Relaxed surfaces of La2O2Te (I4/mmm)

Miller indices refer to the conventional cell with roughly a = 4.1 Å, c = 13.1 Å. A slab's termination, or an adsorbate's site, needn't be the most stable one. Unless it was free, the lattice is the bulk crystal's, which may come from another functional.

A (103) slab (10 La, 10 O and 5 Te atoms), relaxed in r2SCAN:
25
Lattice="4.1311 0 0 -2.0656 9.038 0 0 0 29.1727" pbc="T T F"
O 2.066 2.33 7.912
La 2.066 0.056 8.607
La 0 3.194 8.614
Te 2.066 6.265 8.592
O 0 0.955 9.336
O 0 8.636 10.874
Te 2.066 3.369 11.541
La 0 6.305 11.478
La 0 0.437 11.703
O 2.066 7.195 12.343
O 0 5.762 13.83
La 0 3.492 14.529
Te 2.066 0.541 14.586
La 2.066 6.627 14.643
O 2.066 4.358 15.342
O 0 2.925 16.83
La 0 0.644 17.47
Te 0 6.751 17.631
La 2.066 3.815 17.694
O 2.066 1.484 18.298
O 0 0.126 19.837
La 2.066 1.026 20.565
Te 0 3.855 20.58
La 2.066 6.925 20.558
O 0 7.79 21.26

A (215) slab (14 La, 14 O and 7 Te atoms), relaxed in r2SCAN:
35
Lattice="9.2374 0 0 -4.6187 8.0386 0 0 0 25.6067" pbc="T T F"
O 2.715 5.941 7.975
La 4.353 4.472 8.122
Te 1.963 2.155 8.328
O 5.354 6.309 8.712
La 3.758 7.963 8.777
La 0.935 5.466 9.392
O -0.77 6.888 9.528
Te 7.237 3.125 9.562
O 1.898 7.504 10.177
La 4.592 0.904 10.282
La -2.703 6.484 10.712
O -4.6 8.017 10.902
Te 3.67 4.292 11.34
O 2.769 0.485 11.694
La 0.959 2.013 11.706
La 2.8 7.563 12.376
O 5.54 1.001 12.472
Te 0 5.308 12.803
O 8.317 1.576 13.135
La 6.437 3.052 13.231
La 3.66 0.563 13.901
O 1.85 2.092 13.912
Te 5.568 6.323 14.267
O 4.6 2.598 14.704
La 2.703 4.131 14.895
La 0.027 1.672 15.324
O 7.339 3.111 15.43
Te 2 7.49 16.045
O 0.77 3.728 16.079
La -0.935 5.149 16.215
La 5.479 2.652 16.83
O 3.883 4.306 16.894
Te 2.655 0.421 17.278
La 4.884 6.143 17.485
O 6.523 4.674 17.632

A (001) slab (8 La, 8 O and 4 Te atoms), relaxed in r2SCAN:
20
Lattice="5.8423 0 0 0 5.8423 0 0 0 28.7985" pbc="T T F"
Te 0 0 8.142
La 2.921 0 9.922
La 0 2.921 9.922
O 1.497 1.497 11.111
O 4.345 1.497 11.111
O 1.497 4.345 11.111
O 4.345 4.345 11.111
La 0 0 12.225
La 2.921 2.921 12.379
Te 2.921 0 14.399
Te 0 2.921 14.399
La 0 0 16.42
La 2.921 2.921 16.574
O 1.424 1.424 17.687
O 4.418 1.424 17.687
O 1.424 4.418 17.687
O 4.418 4.418 17.687
La 2.921 0 18.876
La 0 2.921 18.876
Te 2.921 2.921 20.657

A (219) slab (18 La, 18 O and 9 Te atoms), relaxed in r2SCAN:
45
Lattice="9.2374 0 0 -2.7712 10.6021 0 0 0 25.3851" pbc="T T F"
Te 1.91 2.667 8.043
O -0.999 7.793 7.975
La -0.04 9.965 8.152
O 1.668 8.433 8.446
La 0.722 6.435 8.455
O 4.785 9.364 8.992
La 8.413 0.94 9.247
Te 7.393 4.318 9.317
La 6.413 7.842 9.403
O -1.802 9.977 9.617
O 3.757 0.139 10.062
La 4.591 2.417 10.307
La 2.88 9.26 10.307
Te 3.602 5.838 10.413
O 6.47 0.928 10.589
O 0.027 1.537 11.308
La 0.926 3.742 11.454
Te -0.057 7.251 11.573
La 1.915 0.11 11.688
O 2.797 2.301 11.844
O 5.528 3.053 12.395
La 6.498 5.211 12.627
Te 5.542 8.692 12.693
La 7.358 1.572 12.758
O -0.909 3.73 12.99
O 1.822 4.482 13.542
La 2.704 6.673 13.697
Te 1.905 10.134 13.812
La 3.693 3.04 13.931
O 4.592 5.246 14.077
O 7.386 5.854 14.796
Te 1.017 0.944 14.972
La 0.027 4.365 15.078
La -1.033 8.125 15.078
O 0.862 6.644 15.323
O 3.65 7.408 15.768
La 4.672 9.543 15.982
Te 6.463 2.464 16.069
La 5.443 5.842 16.138
O 6.3 8.02 16.393
La 3.897 0.347 16.93
O 0.18 8.951 16.939
La 1.888 7.42 17.233
Te 2.709 4.115 17.342
O 2.846 9.591 17.41

A (102) slab (12 La, 12 O and 6 Te atoms), relaxed in r2SCAN:
30
Lattice="4.1311 0 0 0 15.5374 0 0 0 25.6581" pbc="T T F"
La 0 6.91 7.958
O 2.066 7.866 8.306
Te 2.066 4.303 8.466
O 2.066 0.484 8.565
La 0 1.472 9.103
La 2.066 13.956 9.693
O 0 7.195 10.171
Te 0 11.183 10.16
O 0 14.977 10.241
La 2.066 8.282 10.651
La 0 5.072 11.377
O 2.066 6.173 11.928
Te 2.066 2.249 11.986
O 2.066 13.953 11.994
La 0 14.976 12.673
La 2.066 11.785 12.985
O 0 5.05 13.73
Te 0 8.975 13.672
O 0 12.809 13.664
La 2.066 6.152 14.281
La 0 2.942 15.007
O 2.066 11.784 15.417
Te 2.066 0.041 15.498
O 2.066 4.029 15.487
La 0 12.806 15.965
La 2.066 9.752 16.555
O 0 10.74 17.093
Te 0 6.921 17.192
O 0 3.358 17.352
La 2.066 4.314 17.7

A (101) slab (16 La, 16 O and 8 Te atoms), relaxed in r2SCAN:
40
Lattice="7.1986 0 0 2.3707 7.9148 0 0 0 31.4057" pbc="T T F"
Te 6.995 0.029 8.097
O 4.837 4.984 8.843
O 3.519 1.123 8.915
La 6.286 6.804 9.047
La 5.127 2.704 9.184
La 1.825 1.545 10.43
La 3.127 5.587 10.363
O 3.511 3.255 10.752
O 4.785 7.199 10.791
Te 7.246 4.351 11.362
Te 5.937 0.426 11.968
O 3.597 5.412 12.728
O 2.382 1.43 12.766
La 4.057 3.098 13.071
La 5.285 7.05 13.11
La 1.921 5.911 14.344
La 0.718 1.927 14.382
O 2.398 3.599 14.695
O 3.6 7.545 14.737
Te 6.061 4.651 15.505
Te 4.78 0.727 15.9
O 1.245 1.778 16.711
O 2.413 5.747 16.669
La 2.925 3.451 17.024
La 4.092 7.382 17.062
La 6.784 2.28 18.335
La 7.927 6.243 18.296
O 1.26 3.947 18.64
O 2.417 7.88 18.677
Te 4.904 4.951 19.438
Te 3.595 1.026 20.044
O 8.427 6.094 20.615
O 7.33 2.122 20.654
La 1.818 3.832 20.976
La 2.886 7.705 21.043
La 5.714 2.674 22.222
La 6.926 6.488 22.359
O 7.322 4.255 22.491
O 6.004 0.394 22.563
Te 3.846 5.349 23.308

A (102) slab (24 La, 24 O and 12 Te atoms), relaxed in r2SCAN with the first 26 atoms held:
60
Lattice="8.2622 0 0 0 15.5374 0 0 0 26.1358" pbc="T T F"
O 0 1.688 11.319
O 4.131 1.688 11.319
O 0 9.456 11.319
O 4.131 9.456 11.319
Te 0 13.341 11.319
Te 4.131 13.341 11.319
La 2.066 10.469 11.954
La 6.197 10.469 11.954
La 0 7.345 12.432
La 4.131 7.345 12.432
O 2.066 0.589 13.068
O 6.197 0.589 13.068
Te 2.066 4.474 13.068
Te 6.197 4.474 13.068
O 2.066 8.358 13.068
O 6.197 8.358 13.068
La 0 1.602 13.704
La 4.131 1.602 13.704
La 2.066 14.016 14.181
La 6.197 14.016 14.181
O 0 7.26 14.817
O 4.131 7.26 14.817
Te 0 11.144 14.817
Te 4.131 11.144 14.817
O 0 15.028 14.817
O 4.131 15.028 14.817
O 0 11.398 7.893
O 4.131 11.631 7.946
Te 0 15.211 7.954
La 1.969 12.452 8.462
La 6.294 12.452 8.462
La 0 9.322 9.028
La 4.131 9.446 9.014
Te 2.079 6.709 9.568
Te 6.183 6.709 9.568
O 2.059 10.429 9.566
O 6.204 10.429 9.566
O 2.076 2.866 9.717
O 6.187 2.866 9.717
La 0 3.791 10.14
La 4.131 3.804 10.25
La 2.017 0.746 10.662
La 6.245 0.746 10.662
La 2.017 8.202 15.474
La 6.245 8.202 15.474
La 4.131 5.143 15.886
La 0 5.156 15.996
O 2.076 6.081 16.419
O 6.187 6.081 16.419
Te 2.079 2.238 16.568
Te 6.183 2.238 16.568
O 2.059 14.055 16.57
O 6.204 14.055 16.57
La 4.131 15.039 17.122
La 0 15.162 17.108
La 1.969 12.033 17.674
La 6.294 12.033 17.674
Te 0 9.274 18.182
O 4.131 12.854 18.19
O 0 13.086 18.243

A (105) slab (24 La, 24 O and 12 Te atoms), relaxed in r2SCAN:
60
Lattice="8.2622 0 0 -2.0656 12.2454 0 0 0 28.9575" pbc="T T F"
Te 0.002 0.45 7.861
O 2.048 5.323 8.519
O 6.217 5.321 8.524
La 1.968 3.01 8.64
La 6.297 3.009 8.641
O 4.132 3.487 9.416
La 4.133 5.941 9.408
La 0.003 6.047 9.45
O 0.002 3.675 9.641
Te 2.071 8.824 10.07
Te 6.184 8.724 10.162
O 2.078 1.78 10.617
O 6.185 1.777 10.616
La -0.068 11.544 10.655
La 4.198 11.541 10.658
La 4.132 2.368 11.632
O 2.065 12.238 11.571
O 0 0.008 11.723
La 0 2.368 11.679
Te 2.084 5.285 12.229
Te 6.176 5.232 12.261
O 4.142 10.549 12.805
O -0.012 10.552 12.803
La 4.133 8.141 12.904
La -0.002 8.156 12.902
La 6.195 11.146 13.843
La 2.066 11.156 13.76
O 2.066 8.81 13.927
O 6.195 8.801 13.951
Te 2.077 1.811 14.469
Te 6.185 1.775 14.488
O 0.001 7.03 15.007
O 4.13 7.021 15.03
La 0.002 4.685 15.115
La 4.13 4.675 15.197
La 2.064 7.69 16.053
La 6.199 7.675 16.055
O 2.055 5.282 16.153
O 6.208 5.279 16.155
Te 4.112 10.546 16.728
Te 0.02 10.599 16.696
O 0 3.578 17.234
La 0 1.217 17.278
La 4.13 1.218 17.325
O 4.132 3.593 17.386
O 2.077 1.809 18.341
O 6.184 1.806 18.34
La 1.998 4.29 18.3
La 6.265 4.287 18.303
Te 0.012 7.107 18.795
Te 4.125 7.007 18.888
O 6.195 12.156 19.316
O 4.13 0.099 19.541
La 6.194 9.784 19.507
La 2.063 9.89 19.55
La 1.965 0.577 20.317
La 6.295 0.576 20.318
O -0.021 10.51 20.434
O 4.148 10.508 20.438
Te -0.002 3.136 21.096
